Relaxed point defects in Fe5Al6 (I4/mmm)

Each is one defect in a periodic cell, named by the atoms that it adds and removes. Nearby atoms may have rearranged, and its site needn't be the most stable one. Unless it was free, the lattice is the bulk crystal's, which may come from another functional.

One Fe vacancy (Al60Fe49, net moment 3.3 μB), relaxed in r2SCAN:
109
Lattice="2.9821 -8.9518 0 8.9531 2.9861 0 16.4098 -13.425 15.2235" pbc="T T T"
Fe 5.891 -6.009 0.037
Fe 5.968 -2.983 0
Fe 8.945 -0.028 0.037
Fe 2.923 -2.911 0.149
Fe 3.014 -0.003 0.062
Al 4.365 -7.536 1.364
Al 7.504 -7.454 1.379
Al 10.502 -7.347 1.358
Al 4.458 -4.459 1.389
Al 7.489 -4.457 1.373
Al 10.473 -4.505 1.369
Al 7.504 -1.569 1.371
Al 10.406 -1.556 1.385
Al 4.537 -1.473 1.39
Al 10.317 1.612 1.362
Fe 5.959 -8.945 2.666
Fe 9.009 -8.946 2.693
Fe 11.919 -8.939 2.658
Fe 5.959 -5.98 2.662
Fe 8.966 -5.954 2.692
Fe 5.977 -2.996 2.69
Fe 8.961 -3.007 2.73
Fe 11.934 -2.997 2.692
Fe 11.895 0.03 2.664
Fe 11.908 -5.939 2.823
Al 10.47 -10.485 4.149
Al 13.398 -10.475 4.149
Al 7.477 -10.448 4.145
Al 7.483 -7.451 4.143
Al 13.426 -1.49 4.144
Al 10.441 -7.436 4.167
Al 13.399 -7.441 4.163
Al 7.487 -4.457 4.15
Al 13.417 -4.469 4.169
Al 10.417 -4.448 4.174
Fe 8.951 -11.94 5.527
Fe 8.96 -8.955 5.514
Fe 11.929 -8.953 5.522
Fe 14.911 -8.95 5.501
Fe 8.949 -5.963 5.544
Fe 14.927 -5.965 5.511
Fe 11.937 -2.975 5.538
Fe 14.926 -2.979 5.511
Fe 11.933 -11.934 5.583
Fe 11.93 -5.959 5.587
Al 10.437 -13.428 6.792
Al 13.422 -13.421 6.809
Al 10.438 -10.438 6.793
Al 13.428 -10.433 6.788
Al 16.411 -10.438 6.779
Al 10.437 -7.464 6.796
Al 13.429 -7.467 6.79
Al 16.412 -7.463 6.787
Al 13.435 -4.466 6.806
Al 16.416 -4.474 6.783
Al 11.929 -14.916 8.441
Al 14.91 -14.924 8.418
Al 11.933 -11.927 8.436
Al 14.917 -11.924 8.433
Al 17.908 -11.927 8.427
Al 11.934 -8.953 8.445
Al 14.917 -8.958 8.436
Al 17.907 -8.952 8.431
Al 14.923 -5.97 8.415
Al 17.908 -5.962 8.431
Fe 16.415 -13.432 9.636
Fe 16.412 -7.457 9.64
Fe 13.419 -16.411 9.712
Fe 16.408 -16.415 9.685
Fe 13.418 -13.425 9.712
Fe 19.396 -13.428 9.679
Fe 13.434 -10.441 9.723
Fe 16.416 -10.438 9.702
Fe 19.385 -10.435 9.709
Fe 19.394 -7.451 9.697
Al 17.928 -14.942 11.049
Al 14.919 -17.9 11.079
Al 14.928 -14.921 11.054
Al 20.858 -14.934 11.073
Al 14.946 -11.95 11.061
Al 17.905 -11.954 11.056
Al 20.862 -11.939 11.08
Al 14.947 -8.916 11.075
Al 17.875 -8.906 11.075
Al 20.868 -8.942 11.079
Fe 16.437 -13.451 12.401
Fe 16.411 -16.394 12.531
Fe 19.384 -16.384 12.494
Fe 22.368 -16.394 12.534
Fe 19.379 -13.437 12.531
Fe 19.336 -10.445 12.531
Fe 16.45 -19.421 12.559
Fe 22.386 -13.41 12.562
Fe 16.426 -10.452 12.566
Fe 22.386 -10.446 12.557
Al 23.808 -17.917 13.834
Al 17.939 -17.834 13.839
Al 23.887 -14.932 13.835
Al 20.841 -11.937 13.844
Al 18.028 -21.003 13.861
Al 20.841 -17.822 13.853
Al 17.872 -14.885 13.854
Al 20.856 -14.933 13.85
Al 17.843 -12.043 13.865
Al 23.98 -11.855 13.86
Fe 25.422 -16.48 15.075
Fe 19.4 -19.363 15.187
Fe 25.331 -19.388 15.161
Fe 22.454 -13.381 15.186

One Al vacancy (Al59Fe50, net moment 0.8 μB), relaxed in r2SCAN:
109
Lattice="2.9821 -8.9518 0 8.9531 2.9861 0 16.4098 -13.425 15.2235" pbc="T T T"
Fe 8.959 -5.971 0.12
Fe 5.953 -2.975 0.083
Fe 8.957 -2.998 0.064
Fe 5.978 0.022 0.121
Fe 8.954 0.003 0.127
Al 4.473 -7.472 1.379
Al 7.371 -7.46 1.387
Al 10.498 -7.414 1.406
Al 4.448 -4.539 1.382
Al 7.409 -4.501 1.392
Al 10.525 -4.481 1.393
Al 4.406 -1.458 1.387
Al 7.458 -1.506 1.404
Al 10.502 -1.537 1.39
Al 10.465 1.562 1.389
Fe 11.965 -8.96 2.698
Fe 5.953 -8.939 2.749
Fe 8.932 -8.939 2.675
Fe 5.957 -5.964 2.719
Fe 8.942 -5.967 2.692
Fe 5.927 -2.984 2.68
Fe 8.949 -3.001 2.672
Fe 11.951 -3.005 2.742
Fe 11.94 -0.013 2.685
Fe 11.958 -5.957 2.873
Al 10.441 -10.459 4.161
Al 13.466 -10.475 4.17
Al 7.414 -10.431 4.168
Al 7.405 -7.455 4.173
Al 10.401 -7.505 4.154
Al 13.514 -7.496 4.161
Al 7.423 -4.493 4.166
Al 10.413 -4.409 4.16
Al 13.496 -4.407 4.169
Al 13.407 -1.528 4.172
Fe 11.94 -5.969 5.297
Fe 8.936 -11.935 5.529
Fe 8.961 -8.939 5.55
Fe 11.94 -8.944 5.535
Fe 8.96 -5.971 5.545
Fe 11.936 -11.956 5.559
Fe 14.907 -8.943 5.586
Fe 14.896 -5.963 5.616
Fe 11.934 -3.013 5.616
Fe 14.899 -2.993 5.619
Al 13.487 -13.515 6.826
Al 10.435 -13.425 6.798
Al 10.439 -10.452 6.788
Al 13.417 -10.445 6.799
Al 16.408 -10.43 6.81
Al 16.42 -7.458 6.803
Al 10.516 -7.39 6.811
Al 13.343 -7.393 6.826
Al 13.341 -4.56 6.848
Al 16.419 -4.474 6.803
Al 11.894 -14.925 8.431
Al 11.936 -11.95 8.418
Al 14.916 -11.895 8.42
Al 17.891 -11.941 8.424
Al 11.927 -8.991 8.418
Al 17.903 -8.95 8.43
Al 14.909 -8.937 8.418
Al 14.959 -5.963 8.423
Al 17.917 -5.957 8.424
Fe 13.421 -10.438 9.644
Fe 19.394 -7.466 9.646
Fe 13.468 -16.387 9.736
Fe 16.361 -16.372 9.74
Fe 13.45 -13.468 9.744
Fe 19.404 -13.429 9.68
Fe 16.412 -10.423 9.675
Fe 19.389 -10.437 9.675
Fe 16.419 -7.46 9.663
Fe 16.363 -13.455 9.766
Al 14.906 -18.018 11.081
Al 20.865 -14.987 11.081
Al 14.9 -14.925 11.083
Al 17.992 -14.936 11.071
Al 17.937 -11.882 11.069
Al 20.802 -11.932 11.08
Al 14.901 -11.825 11.072
Al 14.949 -8.985 11.074
Al 17.913 -8.925 11.081
Al 20.842 -8.892 11.079
Fe 16.393 -16.424 12.35
Fe 16.401 -13.429 12.328
Fe 22.383 -13.432 12.373
Fe 22.374 -10.43 12.352
Fe 16.407 -19.395 12.547
Fe 22.381 -16.403 12.546
Fe 19.376 -16.41 12.572
Fe 19.405 -13.437 12.567
Fe 16.406 -10.428 12.572
Fe 19.4 -10.435 12.578
Al 17.876 -20.954 13.832
Al 17.83 -17.866 13.844
Al 20.899 -17.861 13.844
Al 23.907 -17.899 13.848
Al 17.811 -14.934 13.827
Al 20.951 -14.908 13.843
Al 17.848 -11.982 13.816
Al 20.979 -11.928 13.832
Al 23.873 -11.933 13.831
Al 23.868 -14.881 13.853
Fe 19.386 -19.407 15.106
Fe 22.372 -19.409 15.118
Fe 19.386 -13.425 15.093
Fe 19.374 -16.401 15.202
Fe 16.406 -13.434 15.212
